Relaxed structures: P63mc ZnO(11-20) on Pbcn CaNb2O6(100)

1 cell of ZnO(11-20) on 1 of CaNb2O6(100), with [0001] along [001]; the film is strained by +2.5% and +0.1% in the plane and −1.5% along its normal. The learned potential PET-MAD placed the film on the substrate, for up to three pairs of terminations. DFT then relaxed up to 6 Å on each side of the interface, with the rest of the substrate held and the rest of the film rigid, and the same atoms of each slab alone.

The interface (6 Ca, 12 Nb, 64 O and 28 Zn atoms), relaxed in r2SCAN+rVV10:
110
Lattice="5.2063 0 0 0 5.7365 0 0 0 57.6" pbc="T T F"
Ca 3.979 4.185 6.996
O 3.167 2.338 7.782
O 0.584 3.453 7.919
O 5.064 0.3 7.987
O 2.55 5.35 8.085
Nb 3.648 1.117 8.975
Nb 1.05 4.713 9.086
O 1.937 0.835 10.168
O 4.553 4.96 10.218
O 4.552 2.091 10.395
O 1.954 3.67 10.442
Nb 1.037 1.801 11.585
Nb 3.646 3.944 11.588
O 2.544 2.479 12.576
O 5.147 3.258 12.576
O 0.49 0.541 12.729
O 3.093 5.195 12.729
Ca 3.905 1.287 14.057
Ca 1.302 4.449 14.057
O 2.113 0.541 15.386
O 4.716 5.195 15.386
O 0.059 2.479 15.538
O 2.663 3.258 15.538
Nb 1.562 1.794 16.53
Nb 4.165 3.942 16.53
O 3.25 2.077 17.694
O 0.647 3.659 17.694
O 0.647 0.791 17.911
O 3.25 4.945 17.911
Nb 4.165 1.074 19.076
Nb 1.562 4.662 19.076
O 2.663 0.39 20.067
O 0.059 5.347 20.067
O 4.716 2.327 20.219
O 2.113 3.41 20.219
Ca 1.302 1.581 21.548
Ca 3.905 4.156 21.548
O 3.093 2.327 22.877
O 0.49 3.41 22.877
O 5.147 0.39 23.029
O 2.544 5.347 23.029
Nb 3.648 1.074 24.023
Nb 1.042 4.656 24.018
O 4.544 4.958 25.139
O 1.944 0.776 25.222
O 4.589 2.055 25.395
O 1.988 3.587 25.365
Nb 3.671 3.919 26.523
Nb 1.089 1.854 26.585
O 0.15 3.483 27.323
O 2.7 2.348 27.573
O 3.013 5.097 27.669
O 0.303 0.759 27.827
Zn 3.945 1.389 28.945
Ca 1.108 4.719 29.016
O 5.13 2.712 29.893
O 2.604 0.536 30.069
Zn 1.541 2.001 30.423
O 2.563 3.386 31.486
Zn 4.535 3.539 31.539
O 0.166 5.314 31.459
Zn 2.119 5.282 31.719
Zn 4.716 0.586 32.995
O 0.065 2.487 33.095
O 2.735 0.631 33.195
Zn 2.046 2.478 33.185
O 2.703 3.501 34.712
Zn 4.69 3.494 34.692
O 0.087 5.375 34.688
Zn 2.058 5.364 34.745
O 2.705 0.629 36.294
Zn 4.687 0.632 36.294
O 0.102 2.509 36.295
Zn 2.084 2.505 36.294
O 2.705 3.497 37.886
Zn 4.687 3.501 37.887
O 0.102 5.377 37.887
Zn 2.084 5.373 37.886
O 2.705 0.629 39.478
Zn 4.687 0.632 39.479
O 0.102 2.509 39.48
Zn 2.084 2.505 39.479
O 2.705 3.497 41.071
Zn 4.687 3.501 41.071
O 0.102 5.377 41.072
Zn 2.084 5.373 41.071
O 2.705 0.629 42.663
Zn 4.687 0.632 42.664
O 0.102 2.509 42.664
Zn 2.084 2.505 42.664
O 2.705 3.497 44.256
Zn 4.687 3.501 44.256
O 0.102 5.377 44.257
Zn 2.084 5.373 44.256
O 2.705 0.629 45.848
Zn 4.687 0.632 45.849
O 0.102 2.509 45.849
Zn 2.084 2.505 45.849
O 2.694 3.488 47.443
Zn 4.676 3.514 47.41
O 0.09 5.388 47.444
Zn 2.073 5.361 47.411
O 2.705 0.615 49.022
O 0.103 2.528 49.024
Zn 4.682 0.669 49.076
Zn 2.079 2.473 49.078
Zn 4.554 3.723 50.355
Zn 1.948 5.158 50.356
O 2.725 3.478 50.602
O 0.12 5.407 50.603

The strained slab of P63mc ZnO(11-20) alone (28 O and 28 Zn atoms), relaxed in r2SCAN+rVV10:
56
Lattice="5.2063 0 0 0 5.7365 0 0 0 34.56" pbc="T T F"
O 2.729 0.598 6.96
O 0.125 2.529 6.954
Zn 4.559 0.846 7.206
Zn 1.952 2.28 7.205
O 2.708 3.474 8.539
Zn 4.685 3.525 8.482
Zn 2.082 5.332 8.481
O 0.105 5.384 8.537
O 2.696 0.613 10.114
O 0.093 2.506 10.112
Zn 4.679 0.631 10.152
Zn 2.075 2.485 10.151
O 2.703 3.493 11.716
Zn 4.686 3.487 11.705
O 0.1 5.359 11.717
Zn 2.083 5.363 11.703
O 2.701 0.617 13.296
Zn 4.683 0.621 13.296
O 0.098 2.497 13.297
Zn 2.079 2.493 13.296
O 2.701 3.485 14.888
Zn 4.683 3.489 14.889
O 0.098 5.365 14.889
Zn 2.079 5.361 14.889
O 2.701 0.617 16.481
Zn 4.683 0.621 16.481
O 0.098 2.497 16.482
Zn 2.079 2.493 16.481
O 2.701 3.485 18.073
Zn 4.683 3.489 18.074
O 0.098 5.365 18.074
Zn 2.079 5.361 18.074
O 2.701 0.617 19.666
Zn 4.683 0.621 19.666
O 0.098 2.497 19.667
Zn 2.079 2.493 19.666
O 2.701 3.485 21.258
Zn 4.683 3.489 21.259
O 0.098 5.365 21.259
Zn 2.079 5.361 21.259
O 2.701 0.617 22.851
Zn 4.683 0.621 22.851
O 0.098 2.497 22.852
Zn 2.079 2.493 22.851
O 2.689 3.476 24.446
Zn 4.671 3.502 24.413
Zn 2.068 5.349 24.414
O 0.086 5.376 24.447
O 2.701 0.603 26.025
O 0.098 2.517 26.026
Zn 4.678 0.657 26.078
Zn 2.075 2.462 26.081
Zn 4.55 3.712 27.357
Zn 1.943 5.146 27.358
O 2.72 3.466 27.604
O 0.116 5.395 27.606
